Relaxed surfaces of Ti4TaAl3 (I4/mcm)

Miller indices refer to the conventional cell with roughly a = 10.2 Å, c = 5.1 Å. A slab's termination, or an adsorbate's site, needn't be the most stable one. Unless it was free, the lattice is the bulk crystal's, which may come from another functional.

A (321) slab (60 Al, 20 Ta and 80 Ti atoms), relaxed in r2SCAN with the first 60 atoms held:
160
Lattice="14.5095 0 0 3.7395 14.9919 0 0 0 26.5416" pbc="T T F"
Al 4.313 0.976 11.191
Ti 1.742 2.378 11.232
Ti 8.642 6.882 11.189
Al 6.183 8.472 11.191
Ti 3.612 9.874 11.232
Ti 10.512 14.378 11.189
Ti 14.457 4.772 11.343
Ti 16.327 12.268 11.343
Ta 4.637 3.693 11.4
Al 11.892 3.693 11.4
Ta 6.507 11.189 11.4
Al 13.761 11.189 11.4
Al 8.551 1.414 11.607
Al 10.42 8.91 11.607
Al 13.438 7.289 12.44
Al 15.308 14.785 12.44
Ta 2.842 5.01 12.647
Al 10.097 5.01 12.647
Ta 4.712 12.505 12.647
Al 11.966 12.505 12.647
Ti 7.532 3.931 12.704
Ti 9.401 11.427 12.704
Ti 5.737 6.325 12.814
Ti 7.606 13.821 12.814
Al 1.296 0.231 12.855
Ti 13.346 1.821 12.858
Al 3.165 7.727 12.855
Ti 15.216 9.317 12.858
Ti 6.091 1.502 13.194
Ti 7.961 8.998 13.194
Ti 10.437 2.337 13.347
Ti 12.307 9.833 13.347
Ti 3.183 2.019 13.684
Al 15.233 3.609 13.686
Ti 12.662 5.011 13.727
Ti 5.052 9.515 13.684
Al 17.103 11.105 13.686
Ti 14.532 12.507 13.727
Ti 10.867 7.405 13.838
Ti 12.737 14.901 13.838
Al 8.302 6.326 13.895
Ta 15.556 6.326 13.895
Al 10.171 13.822 13.895
Ta 17.426 13.822 13.895
Al 4.96 4.047 14.102
Al 6.83 11.543 14.102
Al 7.978 2.425 14.935
Al 9.848 9.921 14.935
Al 4.637 0.146 15.142
Ta 11.892 0.146 15.142
Al 6.507 7.642 15.142
Ta 13.761 7.642 15.142
Ti 3.941 6.564 15.199
Ti 5.811 14.06 15.199
Ti 14.786 1.462 15.309
Ti 16.656 8.958 15.309
Al 12.215 2.863 15.35
Ti 9.756 4.454 15.353
Al 14.085 10.359 15.35
Ti 11.626 11.95 15.353
Al 5.821 2.107 7.481
Al 7.691 9.603 7.481
Al 4.857 7.226 7.643
Al 6.726 14.722 7.643
Al 10.247 2.625 7.841
Ta 12.062 7.332 7.832
Al 12.117 10.121 7.841
Ta 13.932 14.828 7.832
Ti 12.779 1.232 7.939
Ti 2.164 6.28 7.911
Ti 14.649 8.728 7.939
Ti 4.034 13.776 7.911
Ti 7.684 4.038 8.033
Ti 9.554 11.534 8.033
Ti 15.026 3.801 8.417
Ti 4.888 4.617 8.441
Ti 16.896 11.297 8.417
Ti 6.757 12.113 8.441
Al 9.794 5.851 8.501
Al 11.664 13.347 8.501
Al 1.006 1.14 8.789
Ti 12.222 4.274 8.79
Ti 7.31 7.251 8.809
Al 2.876 8.636 8.789
Ti 14.091 11.77 8.79
Ti 9.179 14.747 8.809
Ta 8.221 1.106 8.853
Ti 3.513 2.202 8.933
Ta 10.091 8.602 8.853
Ti 5.383 9.698 8.933
Al 14.054 6.32 9.115
Al 15.924 13.816 9.115
Al 2.502 4.647 9.965
Al 4.372 12.143 9.965
Ti 11.117 1.309 10.121
Ti 12.987 8.805 10.121
Ta 6.437 2.376 10.156
Al 13.697 2.365 10.203
Ta 8.307 9.872 10.156
Al 15.567 9.86 10.203
Ti 9.285 3.764 10.285
Ti 4.251 6.695 10.339
Ti 11.155 11.26 10.285
Ti 6.121 14.191 10.339
Al 6.708 5.143 10.413
Al 8.578 12.639 10.413
Ti 11.539 6.357 10.601
Ti 13.409 13.853 10.601
Ti 15.957 7.205 10.821
Ti 17.827 14.701 10.821
Ti 2.441 4.131 15.721
Ti 4.311 11.626 15.721
Ti 6.859 4.978 15.94
Ti 8.729 12.474 15.94
Al 11.69 6.193 16.129
Al 13.56 13.689 16.129
Ti 14.147 4.641 16.202
Ti 16.017 12.137 16.202
Ti 7.244 0.075 16.257
Al 2.832 1.475 16.338
Ti 9.113 7.571 16.257
Al 4.701 8.971 16.338
Ta 10.092 1.464 16.386
Ti 5.411 2.531 16.421
Ta 11.962 8.96 16.386
Ti 7.281 10.027 16.421
Al 15.896 6.688 16.576
Al 17.766 14.184 16.576
Al 4.344 5.015 17.427
Al 6.214 12.511 17.427
Ti 13.015 1.637 17.608
Ti 14.885 9.133 17.608
Ta 8.307 2.733 17.688
Ti 11.089 4.084 17.733
Ta 10.177 10.229 17.688
Ti 12.959 11.58 17.733
Al 1.013 2.699 17.753
Ti 6.177 7.061 17.751
Al 2.883 10.195 17.753
Ti 8.047 14.557 17.751
Al 8.604 5.484 18.041
Al 10.474 12.98 18.041
Ti 1.503 0.039 18.124
Ti 13.511 6.718 18.101
Ti 3.373 7.534 18.124
Ti 15.381 14.214 18.101
Ti 10.715 7.297 18.509
Ti 12.584 14.793 18.509
Ti 3.75 2.607 18.603
Ti 1.724 5.056 18.631
Ti 5.619 10.103 18.603
Ti 3.594 12.552 18.631
Al 6.282 1.214 18.7
Ta 6.336 4.003 18.71
Al 8.152 8.71 18.7
Ta 8.206 11.499 18.71
Al 13.542 4.109 18.898
Al 15.412 11.605 18.898
Al 10.708 1.733 19.061
Al 12.577 9.229 19.061

A (210) slab (36 Al, 12 Ta and 48 Ti atoms), relaxed in r2SCAN:
96
Lattice="5.1034 0 0 0 23.0594 0 0 0 27.9663" pbc="T T F"
Al 2.552 13.864 7.338
Ti 0 18.874 7.783
Ti 0 22.495 7.769
Al 2.552 0.801 8.037
Al 2.552 8.585 8.049
Al 1.266 4.504 8.147
Al 3.838 4.504 8.147
Ti 0 7.029 8.098
Ti 2.552 11.355 8.258
Ta 1.277 16.069 8.395
Ta 3.826 16.069 8.395
Ti 2.552 21.149 8.462
Ti 0 2.029 8.644
Ti 0 13.249 8.652
Ti 0 9.847 8.865
Al 2.552 18.422 8.954
Ti 2.552 6.368 9.795
Al 0 20.727 9.779
Ti 2.552 2.803 9.952
Ti 2.552 13.98 10.071
Ti 0 18.056 10.349
Ta 1.277 0.017 10.477
Ta 3.827 0.017 10.477
Ti 0 5.041 10.59
Al 0 7.755 10.586
Al 1.266 11.604 10.584
Al 3.837 11.604 10.584
Al 0 15.281 10.599
Ti 2.552 9.127 10.789
Ti 2.552 16.678 11.053
Ti 2.552 20.175 11.082
Al 0 2.323 11.318
Al 2.552 4.627 11.98
Ti 0 9.836 12.277
Ti 0 13.273 12.396
Ti 0 20.888 12.503
Ti 2.552 1.97 12.711
Ta 1.271 6.907 12.848
Ta 3.832 6.907 12.848
Al 2.552 14.588 12.785
Al 1.276 18.42 12.814
Al 3.827 18.42 12.814
Al 2.552 22.302 12.8
Ti 2.552 11.881 13.03
Ti 0 15.993 13.25
Ti 0 0.557 13.419
Ti 0 4.085 13.365
Al 2.552 9.23 13.524
Al 0 11.523 14.442
Ti 2.552 20.196 14.548
Ti 2.552 16.669 14.602
Ti 2.552 4.761 14.717
Ti 0 8.873 14.935
Ta 1.28 13.847 15.117
Ta 3.823 13.847 15.117
Al 1.275 2.334 15.153
Al 3.828 2.334 15.153
Al 0 6.166 15.181
Al 0 21.511 15.166
Ti 0 18.783 15.256
Ti 2.552 22.926 15.464
Ti 2.552 7.481 15.57
Ti 2.552 10.918 15.688
Al 0 16.126 15.987
Al 2.552 18.429 16.649
Ti 0 0.579 16.885
Ti 0 4.076 16.913
Ti 0 11.627 17.177
Al 2.552 5.473 17.367
Al 1.286 9.15 17.381
Al 3.818 9.15 17.381
Al 2.552 12.998 17.379
Ti 2.552 15.713 17.376
Ta 1.275 20.737 17.489
Ta 3.828 20.737 17.489
Ti 2.552 2.698 17.618
Ti 0 6.774 17.895
Ti 0 17.95 18.017
Al 2.552 0.026 18.188
Ti 0 14.385 18.171
Al 0 2.332 19.013
Ti 2.552 10.906 19.1
Ti 2.552 7.506 19.313
Ti 2.552 18.723 19.324
Ti 0 22.665 19.505
Ta 1.275 4.685 19.571
Ta 3.829 4.685 19.571
Ti 0 9.398 19.708
Al 1.286 16.248 19.819
Al 3.817 16.248 19.819
Al 0 12.168 19.917
Ti 2.552 13.722 19.868
Al 0 19.954 19.929
Ti 2.552 1.879 20.183
Ti 2.552 21.317 20.196
Al 0 6.89 20.629

A (301) slab (48 Al, 16 Ta and 64 Ti atoms), relaxed in r2SCAN with the first 48 atoms held:
128
Lattice="10.3125 0 0 0 18.4594 0 0 0 26.1751" pbc="T T F"
Al 3.438 3.076 11.078
Al 1.718 6.154 11.076
Al 8.595 12.306 11.078
Al 6.874 15.383 11.076
Ti 4.373 5.802 11.597
Ti 9.529 15.032 11.597
Ti 2.81 8.792 11.727
Ti 7.966 18.022 11.727
Al 0 1.058 11.79
Ta 5.156 1.058 11.79
Ta 0 10.288 11.79
Al 5.156 10.288 11.79
Ti 7.966 2.554 11.853
Ti 2.81 11.784 11.853
Ti 9.529 5.544 11.982
Ti 4.373 14.773 11.982
Al 6.874 5.193 12.503
Al 8.595 8.27 12.502
Al 1.718 14.422 12.503
Al 3.438 17.5 12.502
Ti 5.94 7.919 13.023
Ti 0.783 17.149 13.023
Ti 2.346 1.679 13.152
Al 0 3.175 13.215
Ta 5.156 3.175 13.215
Ti 7.503 10.908 13.152
Ta 0 12.404 13.215
Al 5.156 12.404 13.215
Ti 2.346 4.67 13.278
Ti 7.503 13.9 13.278
Ti 0.783 7.66 13.407
Ti 5.94 16.89 13.407
Al 6.874 1.157 13.927
Al 3.438 7.309 13.929
Al 1.718 10.386 13.927
Al 8.595 16.539 13.929
Ti 9.529 0.806 14.449
Ti 4.373 10.035 14.449
Ti 7.966 3.795 14.578
Al 0 5.291 14.641
Ta 5.156 5.291 14.641
Ti 2.81 13.025 14.578
Ta 0 14.521 14.641
Al 5.156 14.521 14.641
Ti 7.966 6.787 14.704
Ti 2.81 16.016 14.704
Ti 4.373 0.547 14.833
Ti 9.529 9.776 14.833
Al 5.164 3.854 7.46
Al 0.008 13.084 7.46
Ti 7.568 2.673 7.682
Ta 10.17 3.745 7.705
Ti 7.621 5.44 7.702
Ti 2.412 11.903 7.682
Ta 5.014 12.975 7.705
Ti 2.465 14.67 7.702
Ti 6.08 8.615 7.979
Ti 0.924 17.844 7.979
Al 1.838 2.036 8.219
Al 8.689 8.125 8.175
Al 6.994 11.265 8.219
Al 3.532 17.354 8.175
Al 5.089 6.109 8.771
Al 10.245 15.339 8.771
Ti 4.458 1.557 8.881
Ti 2.784 4.627 8.876
Ti 9.614 10.787 8.881
Ti 7.94 13.857 8.876
Ta 10.262 5.941 9.005
Ti 2.734 7.689 9.047
Ta 5.105 15.171 9.005
Ti 7.89 16.919 9.047
Ti 9.612 1.363 9.179
Ti 4.455 10.593 9.179
Al 6.962 1.037 9.727
Al 1.806 10.266 9.727
Al 8.586 4.057 9.801
Al 3.43 13.287 9.801
Ti 5.906 3.717 10.137
Ti 0.75 12.947 10.137
Ti 7.472 6.691 10.214
Ti 2.316 15.921 10.214
Ti 2.351 0.429 10.381
Al 5.131 8.149 10.391
Ta 0.048 8.157 10.358
Ti 7.507 9.659 10.381
Ta 5.205 17.386 10.358
Al 10.288 17.379 10.391
Ti 0.774 3.479 10.531
Ti 5.93 12.709 10.531
Al 1.713 0.194 15.304
Al 3.365 3.264 15.287
Al 6.869 9.424 15.304
Al 8.522 12.494 15.287
Ti 0.714 2.877 15.839
Ti 5.87 12.107 15.839
Al 0.027 7.453 16.035
Al 5.183 16.682 16.035
Ti 2.322 5.861 16.072
Ta 5.221 7.458 16.056
Ti 7.478 15.09 16.072
Ta 0.065 16.688 16.056
Ti 5.813 2.645 16.153
Ti 0.657 11.875 16.153
Ti 2.398 8.927 16.267
Ti 7.554 18.157 16.267
Al 8.464 2.308 16.746
Al 3.308 11.538 16.746
Al 6.898 5.238 16.789
Al 1.741 14.468 16.789
Ti 9.589 5.051 17.169
Ti 4.433 14.281 17.169
Ta 10.308 0.517 17.333
Ti 7.928 7.9 17.34
Ta 5.152 9.746 17.333
Ti 2.772 17.13 17.34
Ti 2.883 1.642 17.396
Ti 8.04 10.871 17.396
Ti 4.241 4.651 17.54
Ti 9.397 13.881 17.54
Al 5.231 0.303 17.651
Al 0.075 9.533 17.651
Al 1.622 4.026 18.19
Al 3.658 7.37 18.183
Al 6.778 13.256 18.19
Al 8.814 16.599 18.183
Ti 1.017 6.834 18.377
Ti 6.174 16.064 18.377

A (112) slab (60 Al, 20 Ta and 80 Ti atoms), relaxed in r2SCAN:
160
Lattice="14.5841 0 0 0 15.4512 0 0 0 26.9425" pbc="T T F"
Ta 10.938 13.644 7.578
Ta 3.646 4.892 7.669
Ti 2.248 0.892 8.12
Ti 5.044 0.892 8.12
Al 10.938 0.929 8.122
Ti 2.218 8.422 8.14
Ti 5.074 8.422 8.14
Al 10.938 8.777 8.182
Ti 8.506 15.105 8.443
Ti 13.37 15.105 8.443
Al 7.429 2.242 8.543
Al 14.447 2.242 8.543
Ti 8.356 7.452 8.472
Ti 13.52 7.452 8.472
Al 7.349 10.019 8.493
Al 14.527 10.019 8.493
Al 1.233 5.926 8.607
Al 6.059 5.926 8.607
Al 1.222 13.775 8.634
Al 6.07 13.775 8.634
Ti 8.4 12.54 9.32
Ti 13.476 12.54 9.32
Al 10.938 3.749 9.399
Ti 8.355 4.768 9.366
Ti 13.521 4.768 9.366
Ti 2.163 3.555 9.515
Ti 5.129 3.555 9.515
Ti 2.178 11.353 9.5
Ti 5.114 11.353 9.5
Al 10.938 11.402 9.471
Ta 3.646 6.419 9.741
Ta 10.938 6.488 9.72
Ta 3.646 14.167 9.756
Ta 10.938 14.138 9.925
Ti 9.428 9.259 10.309
Ti 12.448 9.259 10.309
Al 3.646 1.458 10.408
Ti 9.496 1.586 10.365
Ti 12.38 1.586 10.365
Al 3.646 9.215 10.382
Ti 1.109 0.509 10.465
Ti 6.183 0.509 10.465
Ti 1.072 8.229 10.484
Ti 6.22 8.229 10.484
Al 0.035 10.708 11.032
Al 7.258 10.708 11.032
Al 0.035 2.946 11.065
Al 7.257 2.946 11.065
Al 8.508 6.861 11.145
Al 13.368 6.861 11.145
Al 8.475 14.621 11.228
Al 13.401 14.621 11.228
Ti 1.123 13.175 11.516
Ti 6.169 13.175 11.516
Ti 1.091 5.465 11.558
Ti 6.201 5.465 11.558
Al 3.646 4.525 11.817
Al 3.646 12.242 11.783
Ti 9.454 4.418 11.85
Ti 12.422 4.418 11.85
Ti 9.469 12.149 11.92
Ti 12.407 12.149 11.92
Ta 10.938 7.227 12.208
Ta 3.646 14.945 12.24
Ta 3.646 7.246 12.269
Ta 10.938 15.035 12.342
Ti 2.21 2.342 12.676
Ti 5.082 2.342 12.676
Al 10.938 9.969 12.682
Ti 2.211 10.084 12.677
Ti 5.081 10.084 12.677
Al 10.938 2.315 12.787
Ti 8.39 9.046 12.95
Ti 13.486 9.046 12.95
Ti 8.401 1.334 13.033
Ti 13.475 1.334 13.033
Al 0.003 3.793 13.472
Al 7.289 3.793 13.472
Al 1.194 7.668 13.487
Al 6.098 7.668 13.487
Al 0.007 11.518 13.472
Al 7.285 11.518 13.472
Al 1.194 15.368 13.456
Al 6.099 15.368 13.456
Ti 8.401 6.251 13.911
Ti 13.475 6.251 13.911
Ti 8.39 13.99 13.994
Ti 13.486 13.99 13.994
Al 10.938 5.27 14.157
Ti 2.21 5.243 14.267
Ti 5.082 5.243 14.267
Ti 2.211 12.952 14.267
Ti 5.081 12.952 14.267
Al 10.938 13.067 14.262
Ta 10.938 8.001 14.602
Ta 3.646 0.339 14.675
Ta 10.938 0.358 14.736
Ta 3.646 8.091 14.703
Ti 9.469 10.888 15.023
Ti 12.407 10.888 15.023
Al 3.646 3.06 15.126
Ti 9.454 3.166 15.093
Ti 12.422 3.166 15.093
Al 3.646 10.794 15.161
Ti 1.091 2.12 15.385
Ti 6.201 2.12 15.385
Ti 1.123 9.862 15.428
Ti 6.169 9.862 15.428
Al 8.475 8.415 15.716
Al 13.401 8.415 15.716
Al 8.508 0.724 15.799
Al 13.368 0.724 15.799
Al 0.035 4.639 15.878
Al 7.257 4.639 15.878
Al 0.035 12.328 15.911
Al 7.258 12.328 15.911
Al 3.646 6.126 16.535
Ti 1.109 7.076 16.478
Ti 6.183 7.076 16.478
Ti 1.072 14.807 16.459
Ti 6.22 14.807 16.459
Ti 9.496 6 16.579
Ti 12.38 6 16.579
Al 3.646 13.822 16.561
Ti 9.428 13.778 16.635
Ti 12.448 13.778 16.635
Ta 10.938 8.898 17.019
Ta 10.938 1.096 17.224
Ta 3.646 1.166 17.202
Ta 3.646 8.87 17.187
Ti 2.163 4.029 17.429
Ti 5.129 4.029 17.429
Ti 2.178 11.684 17.443
Ti 5.114 11.684 17.443
Al 10.938 3.836 17.544
Al 10.938 11.634 17.473
Ti 8.355 2.817 17.578
Ti 13.521 2.817 17.578
Ti 8.4 10.497 17.624
Ti 13.476 10.497 17.624
Al 1.233 1.659 18.336
Al 6.059 1.659 18.336
Al 1.222 9.261 18.31
Al 6.07 9.261 18.31
Al 7.429 5.343 18.4
Al 14.447 5.343 18.4
Ti 8.356 0.133 18.472
Ti 13.52 0.133 18.472
Ti 8.506 7.931 18.501
Ti 13.371 7.931 18.501
Al 7.349 13.017 18.451
Al 14.527 13.017 18.451
Ti 2.248 6.693 18.823
Ti 5.044 6.693 18.823
Al 10.938 6.655 18.822
Al 10.938 14.259 18.762
Ti 2.218 14.614 18.803
Ti 5.074 14.614 18.803
Ta 3.646 2.693 19.275
Ta 10.938 9.392 19.365
